Relaxed structures: Tl(0001) on Mo-ended MoC(0001) (tungsten carbide structure)

The metal film is strained to fit the substrate, and the learned potential PET-MAD placed it. DFT then relaxed the substrate's upper half and the film's two nearest planes, with the rest of the film rigid.

The strained film alone (36 Tl atoms), relaxed in r2SCAN+rVV10:
36
Lattice="-10.1709 2.5166 0 -7.2649 -7.5499 0 0 0 28.6463" pbc="T T F"
Tl -4.521 -2.655 15.049
Tl -6.928 -5.118 15.061
Tl -10.299 -4.286 15.059
Tl -13.688 -3.47 15.066
Tl -7.894 -1.753 15.058
Tl -11.271 -0.907 15.059
Tl -2.104 -0.112 15.063
Tl -5.439 0.726 15.065
Tl -8.838 1.593 15.062
Tl -8.901 -5.618 17.764
Tl -12.283 -4.775 17.768
Tl -15.676 -3.911 17.768
Tl -6.486 -3.085 17.77
Tl -9.864 -2.254 17.763
Tl -13.247 -1.414 17.764
Tl -4.057 -0.595 17.763
Tl -7.441 0.277 17.768
Tl -10.824 1.106 17.766
Tl -6.975 -4.999 20.373
Tl -10.365 -4.16 20.373
Tl -13.755 -3.321 20.373
Tl -4.553 -2.482 20.373
Tl -7.943 -1.643 20.373
Tl -11.334 -0.804 20.373
Tl -2.132 0.034 20.373
Tl -5.522 0.873 20.373
Tl -8.912 1.712 20.373
Tl -8.912 -5.558 23.131
Tl -12.302 -4.719 23.131
Tl -15.693 -3.88 23.131
Tl -6.491 -3.041 23.131
Tl -9.881 -2.203 23.131
Tl -13.271 -1.364 23.131
Tl -4.069 -0.525 23.131
Tl -7.459 0.314 23.131
Tl -10.849 1.153 23.131

The substrate's slab alone (39 C and 39 Mo atoms), relaxed in r2SCAN+rVV10:
78
Lattice="-10.1709 2.5166 0 -7.2649 -7.5499 0 0 0 28.6463" pbc="T T F"
C -8.717 -6.71 5.5
C -15.982 -4.193 5.5
C -13.076 -4.193 5.5
C -10.17 -4.193 5.5
C -7.264 -4.193 5.5
C -4.358 -4.193 5.5
C -11.623 -1.677 5.5
C -8.717 -1.677 5.5
C -5.811 -1.677 5.5
C -2.905 -1.677 5.5
C -10.17 0.84 5.5
C -7.264 0.84 5.5
C -4.358 0.84 5.5
Mo -7.265 -7.549 6.581
Mo -14.53 -5.032 6.581
Mo -11.624 -5.032 6.581
Mo -8.718 -5.032 6.581
Mo -5.812 -5.032 6.581
Mo -13.077 -2.516 6.581
Mo -10.171 -2.516 6.581
Mo -7.265 -2.516 6.581
Mo -4.359 -2.516 6.581
Mo -11.624 0.001 6.581
Mo -8.718 0.001 6.581
Mo -5.812 0.001 6.581
Mo -2.906 0.001 6.581
C -8.718 -6.711 8.069
C -15.983 -4.194 8.069
C -13.077 -4.194 8.069
C -10.171 -4.194 8.069
C -7.265 -4.194 8.069
C -4.359 -4.194 8.069
C -11.624 -1.678 8.069
C -8.718 -1.678 8.069
C -5.812 -1.678 8.069
C -2.906 -1.678 8.069
C -10.171 0.839 8.069
C -7.265 0.839 8.069
C -4.359 0.839 8.069
Mo -14.53 -5.033 9.435
Mo -11.623 -5.033 9.435
Mo -8.718 -5.033 9.435
Mo -5.812 -5.033 9.435
Mo -13.076 -2.516 9.435
Mo -10.171 -2.516 9.435
Mo -7.265 -2.516 9.435
Mo -4.359 -2.516 9.435
Mo -11.623 0 9.435
Mo -8.718 0 9.435
Mo -5.812 0 9.435
Mo -2.906 0 9.435
Mo 0 0 9.435
C -8.718 -6.711 10.896
C -15.983 -4.194 10.896
C -13.077 -4.194 10.896
C -10.171 -4.194 10.896
C -7.265 -4.194 10.896
C -4.359 -4.194 10.896
C -11.624 -1.677 10.896
C -8.718 -1.677 10.896
C -5.812 -1.677 10.896
C -2.906 -1.677 10.896
C -10.171 0.839 10.896
C -7.265 0.839 10.896
C -4.359 0.839 10.896
Mo -14.53 -5.033 12.218
Mo -11.624 -5.033 12.218
Mo -8.718 -5.033 12.218
Mo -5.812 -5.033 12.218
Mo -13.077 -2.516 12.218
Mo -10.171 -2.516 12.218
Mo -7.265 -2.516 12.218
Mo -4.359 -2.516 12.218
Mo -11.624 0 12.218
Mo -8.718 0 12.218
Mo -5.812 0 12.218
Mo -2.906 0 12.218
Mo 0 0 12.218

The strained film alone (36 Tl atoms), relaxed in r2SCAN+rVV10:
36
Lattice="-10.1709 2.5166 0 -7.2649 -7.5499 0 0 0 28.6463" pbc="T T F"
Tl -6.861 -5.429 14.764
Tl -10.252 -4.59 14.764
Tl -13.642 -3.751 14.764
Tl -4.44 -2.912 14.763
Tl -7.83 -2.073 14.764
Tl -11.22 -1.234 14.763
Tl -2.018 -0.395 14.763
Tl -5.409 0.443 14.763
Tl -8.799 1.282 14.763
Tl -8.795 -5.985 17.449
Tl -12.185 -5.146 17.449
Tl -15.576 -4.308 17.449
Tl -6.373 -3.469 17.449
Tl -9.764 -2.63 17.449
Tl -13.154 -1.791 17.449
Tl -3.952 -0.952 17.449
Tl -7.342 -0.113 17.449
Tl -10.733 0.726 17.449
Tl -6.855 -5.423 20.038
Tl -10.245 -4.584 20.038
Tl -13.635 -3.745 20.038
Tl -4.433 -2.906 20.038
Tl -7.823 -2.067 20.038
Tl -11.214 -1.228 20.038
Tl -2.012 -0.389 20.038
Tl -5.402 0.449 20.038
Tl -8.792 1.288 20.038
Tl -8.792 -5.982 22.797
Tl -12.182 -5.143 22.797
Tl -15.573 -4.304 22.797
Tl -6.37 -3.465 22.797
Tl -9.761 -2.626 22.797
Tl -13.151 -1.787 22.797
Tl -3.949 -0.949 22.797
Tl -7.339 -0.11 22.797
Tl -10.729 0.729 22.797
